Relaxed structures: P4/nmm CaHI(001) on P42/mnm TiO2(100)

5 cells of CaHI(001) on 6 of TiO2(100), with [2-10] along [001]; the film is strained by +2.3% and −1.1% in the plane and −0.6% along its normal. The learned potential PET-MAD placed the film on the substrate, for up to three pairs of terminations. DFT then relaxed up to 6 Å on each side of the interface, with the rest of the substrate held and the rest of the film rigid, and the same atoms of each slab alone.

The interface (30 Ca, 30 H, 30 I, 96 O and 48 Ti atoms), relaxed in r2SCAN+rVV10:
234
Lattice="8.8722 0 0 0 9.175 0 0 0 57.6" pbc="T T F"
O 2.956 1.715 6.913
O 5.913 1.715 6.913
O 8.87 1.715 6.913
O 2.956 6.302 6.913
O 5.913 6.302 6.913
O 8.87 6.302 6.913
Ti 1.475 2.211 7.888
Ti 4.433 2.211 7.888
Ti 7.39 2.211 7.888
Ti 1.475 6.798 7.888
Ti 4.433 6.798 7.888
Ti 7.39 6.798 7.888
O 0.003 3.413 8.67
O 2.96 3.413 8.67
O 5.918 3.413 8.67
O 0.003 8 8.67
O 2.96 8 8.67
O 5.918 8 8.67
O 1.48 1.005 9.256
O 4.437 1.005 9.256
O 7.394 1.005 9.256
O 1.48 5.592 9.256
O 4.437 5.592 9.256
O 7.394 5.592 9.256
Ti 2.948 4.555 10.13
Ti 5.905 4.555 10.13
Ti 8.863 4.555 10.13
Ti 2.948 9.142 10.13
Ti 5.905 9.142 10.13
Ti 8.863 9.142 10.13
O 1.478 3.74 11.025
O 4.436 3.74 11.025
O 7.393 3.74 11.025
O 1.478 8.327 11.025
O 4.436 8.327 11.025
O 7.393 8.327 11.025
O 0.001 1.45 11.539
O 2.958 1.45 11.539
O 5.915 1.45 11.539
O 0.001 6.037 11.539
O 2.958 6.037 11.539
O 5.915 6.037 11.539
Ti 1.479 2.294 12.443
Ti 4.436 2.294 12.443
Ti 7.394 2.294 12.443
Ti 1.479 6.881 12.443
Ti 4.436 6.881 12.443
Ti 7.394 6.881 12.443
O 0 3.192 13.341
O 2.957 3.192 13.341
O 5.915 3.192 13.341
O 0 7.779 13.341
O 2.957 7.779 13.341
O 5.915 7.779 13.341
O 1.479 0.898 13.839
O 4.436 0.898 13.839
O 7.394 0.898 13.839
O 1.479 5.485 13.839
O 4.436 5.485 13.839
O 7.394 5.485 13.839
Ti 0 0 14.737
Ti 2.957 0 14.737
Ti 5.915 0 14.737
Ti 0 4.588 14.737
Ti 2.957 4.588 14.737
Ti 5.915 4.588 14.737
O 1.479 3.689 15.635
O 4.436 3.689 15.635
O 7.394 3.689 15.635
O 1.479 8.277 15.635
O 4.436 8.277 15.635
O 7.394 8.277 15.635
O 0 1.396 16.133
O 2.957 1.396 16.133
O 5.915 1.396 16.133
O 0 5.983 16.133
O 2.957 5.983 16.133
O 5.915 5.983 16.133
Ti 1.479 2.294 17.031
Ti 4.436 2.294 17.031
Ti 7.394 2.294 17.031
Ti 1.479 6.881 17.031
Ti 4.436 6.881 17.031
Ti 7.394 6.881 17.031
O 0 3.192 17.929
O 2.957 3.192 17.929
O 5.915 3.192 17.929
O 0 7.779 17.929
O 2.957 7.779 17.929
O 5.915 7.779 17.929
O 1.479 0.898 18.427
O 4.436 0.898 18.427
O 7.394 0.898 18.427
O 1.479 5.485 18.427
O 4.436 5.485 18.427
O 7.394 5.485 18.427
Ti 0 0 19.325
Ti 2.957 0 19.325
Ti 5.915 0 19.325
Ti 0 4.588 19.325
Ti 2.957 4.588 19.325
Ti 5.915 4.588 19.325
O 1.48 3.728 20.222
O 4.436 3.73 20.224
O 7.392 3.73 20.221
O 1.478 8.316 20.226
O 4.435 8.317 20.22
O 7.394 8.318 20.222
O 0.002 1.431 20.742
O 2.959 1.432 20.748
O 5.911 1.434 20.743
O 0.007 6.019 20.748
O 2.953 6.02 20.747
O 5.914 6.024 20.738
Ti 1.481 2.262 21.634
Ti 4.438 2.269 21.641
Ti 7.393 2.262 21.632
Ti 1.483 6.856 21.64
Ti 4.438 6.852 21.636
Ti 7.395 6.853 21.629
O 2.962 3.303 22.497
O 5.912 3.302 22.499
O 8.867 3.305 22.476
O 2.959 7.893 22.491
O 5.916 7.891 22.492
O 8.871 7.89 22.497
O 1.475 1.112 23.094
O 4.441 1.111 23.099
O 7.397 1.107 23.082
O 1.483 5.701 23.112
O 4.433 5.691 23.08
O 7.386 5.701 23.079
Ti 0.001 4.502 23.852
Ti 2.949 4.496 23.886
Ti 5.908 4.516 23.871
Ti 0.004 9.093 23.872
Ti 2.964 9.091 23.877
Ti 5.915 9.091 23.872
O 1.464 3.923 24.803
O 7.394 4.008 24.822
O 1.486 8.561 24.827
O 4.44 8.558 24.833
O 4.436 4.019 24.865
O 7.394 8.599 24.85
I 3.848 1.516 27.731
I 2.08 5.23 27.82
I 5.664 6.972 27.758
I 7.426 3.301 27.908
I 0.296 8.86 27.904
Ca 6.509 0.58 29.386
Ca 1.214 2.422 29.395
Ca 4.746 4.262 29.357
Ca 8.292 6.096 29.399
Ca 2.989 7.933 29.357
H 2.114 0.597 30.576
H 8.298 1.5 30.601
H 5.609 2.412 30.573
H 2.984 3.345 30.567
H 0.329 4.266 30.584
H 6.513 5.177 30.582
H 3.871 6.099 30.567
H 1.21 7.015 30.584
H 7.39 7.919 30.585
H 4.745 8.842 30.563
Ca 7.408 3.336 31.75
Ca 3.863 1.507 31.792
Ca 2.094 5.184 31.773
Ca 5.633 7.005 31.785
Ca 0.316 8.846 31.755
I 6.524 0.588 33.336
I 1.201 2.423 33.336
I 4.75 4.258 33.336
I 8.299 6.093 33.336
I 2.975 7.928 33.336
I 3.863 1.506 36.502
I 7.411 3.341 36.502
I 2.088 5.176 36.502
I 5.637 7.011 36.502
I 0.314 8.846 36.502
Ca 6.524 0.588 38.064
Ca 1.201 2.423 38.064
Ca 4.75 4.258 38.064
Ca 8.299 6.093 38.064
Ca 2.975 7.928 38.064
H 2.088 0.588 39.272
H 8.299 1.506 39.272
H 5.637 2.423 39.272
H 2.975 3.341 39.272
H 0.314 4.258 39.272
H 6.524 5.176 39.272
H 3.863 6.093 39.272
H 1.201 7.011 39.272
H 7.411 7.928 39.272
H 4.75 8.846 39.272
Ca 3.863 1.506 40.479
Ca 7.411 3.341 40.479
Ca 2.088 5.176 40.479
Ca 5.637 7.011 40.479
Ca 0.314 8.846 40.479
I 6.524 0.588 42.041
I 1.201 2.423 42.041
I 4.75 4.258 42.041
I 8.299 6.093 42.041
I 2.975 7.928 42.041
I 3.863 1.506 45.207
I 7.411 3.341 45.207
I 2.088 5.176 45.207
I 5.637 7.011 45.207
I 0.314 8.846 45.207
Ca 6.524 0.588 46.77
Ca 1.201 2.423 46.77
Ca 4.75 4.258 46.77
Ca 8.299 6.093 46.77
Ca 2.975 7.928 46.77
H 2.087 0.588 47.973
H 8.3 1.506 47.975
H 5.636 2.423 47.973
H 2.977 3.341 47.975
H 0.313 4.258 47.973
H 6.526 5.176 47.975
H 3.862 6.093 47.973
H 1.203 7.011 47.975
H 7.411 7.928 47.973
H 4.752 8.846 47.975
Ca 3.866 1.507 49.176
Ca 7.415 3.342 49.176
Ca 2.091 5.177 49.176
Ca 5.64 7.012 49.176
Ca 0.317 8.847 49.176
I 6.528 0.588 50.761
I 1.205 2.423 50.761
I 4.754 4.258 50.761
I 8.303 6.093 50.761
I 2.979 7.928 50.761

The strained slab of P4/nmm CaHI(001) alone (30 Ca, 30 H and 30 I atoms), relaxed in r2SCAN+rVV10:
90
Lattice="8.8722 0 0 0 9.175 0 0 0 36" pbc="T T F"
I 3.864 1.506 6.522
I 7.411 3.343 6.531
I 2.087 5.176 6.522
I 5.636 7.015 6.526
I 0.311 8.845 6.524
Ca 6.524 0.591 8.11
Ca 1.202 2.427 8.106
Ca 4.746 4.265 8.107
Ca 8.299 6.099 8.108
Ca 2.974 7.935 8.106
H 2.087 0.591 9.307
H 8.297 1.509 9.309
H 5.638 2.423 9.307
H 2.973 3.341 9.312
H 0.315 4.264 9.307
H 6.521 5.181 9.313
H 3.857 6.095 9.31
H 1.198 7.013 9.307
H 7.41 7.928 9.309
H 4.747 8.851 9.308
Ca 3.862 1.508 10.512
Ca 7.41 3.344 10.504
Ca 2.086 5.179 10.514
Ca 5.635 7.013 10.515
Ca 0.313 8.848 10.515
I 6.524 0.588 12.053
I 1.201 2.423 12.053
I 4.75 4.258 12.053
I 8.299 6.093 12.053
I 2.975 7.928 12.053
I 3.862 1.506 15.219
I 7.411 3.341 15.219
I 2.088 5.176 15.219
I 5.637 7.011 15.219
I 0.314 8.846 15.219
Ca 6.524 0.588 16.781
Ca 1.201 2.423 16.781
Ca 4.75 4.258 16.781
Ca 8.299 6.093 16.781
Ca 2.975 7.928 16.781
H 2.088 0.588 17.989
H 8.299 1.506 17.989
H 5.637 2.423 17.989
H 2.975 3.341 17.989
H 0.314 4.258 17.989
H 6.524 5.176 17.989
H 3.862 6.093 17.989
H 1.201 7.011 17.989
H 7.411 7.928 17.989
H 4.75 8.846 17.989
Ca 3.862 1.506 19.196
Ca 7.411 3.341 19.196
Ca 2.088 5.176 19.196
Ca 5.637 7.011 19.196
Ca 0.314 8.846 19.196
I 6.524 0.588 20.758
I 1.201 2.423 20.758
I 4.75 4.258 20.758
I 8.299 6.093 20.758
I 2.975 7.928 20.758
I 3.862 1.506 23.924
I 7.411 3.341 23.924
I 2.088 5.176 23.924
I 5.637 7.011 23.924
I 0.314 8.846 23.924
Ca 6.524 0.588 25.487
Ca 1.201 2.423 25.487
Ca 4.75 4.258 25.487
Ca 8.299 6.093 25.487
Ca 2.975 7.928 25.487
H 2.087 0.588 26.69
H 8.3 1.506 26.692
H 5.636 2.423 26.69
H 2.977 3.341 26.692
H 0.313 4.258 26.69
H 6.526 5.176 26.692
H 3.862 6.093 26.69
H 1.202 7.011 26.692
H 7.41 7.928 26.69
H 4.751 8.846 26.692
Ca 3.866 1.507 27.893
Ca 7.415 3.342 27.893
Ca 2.091 5.177 27.893
Ca 5.64 7.012 27.893
Ca 0.317 8.847 27.893
I 6.528 0.588 29.478
I 1.205 2.423 29.478
I 4.754 4.258 29.478
I 8.303 6.093 29.478
I 2.979 7.928 29.478
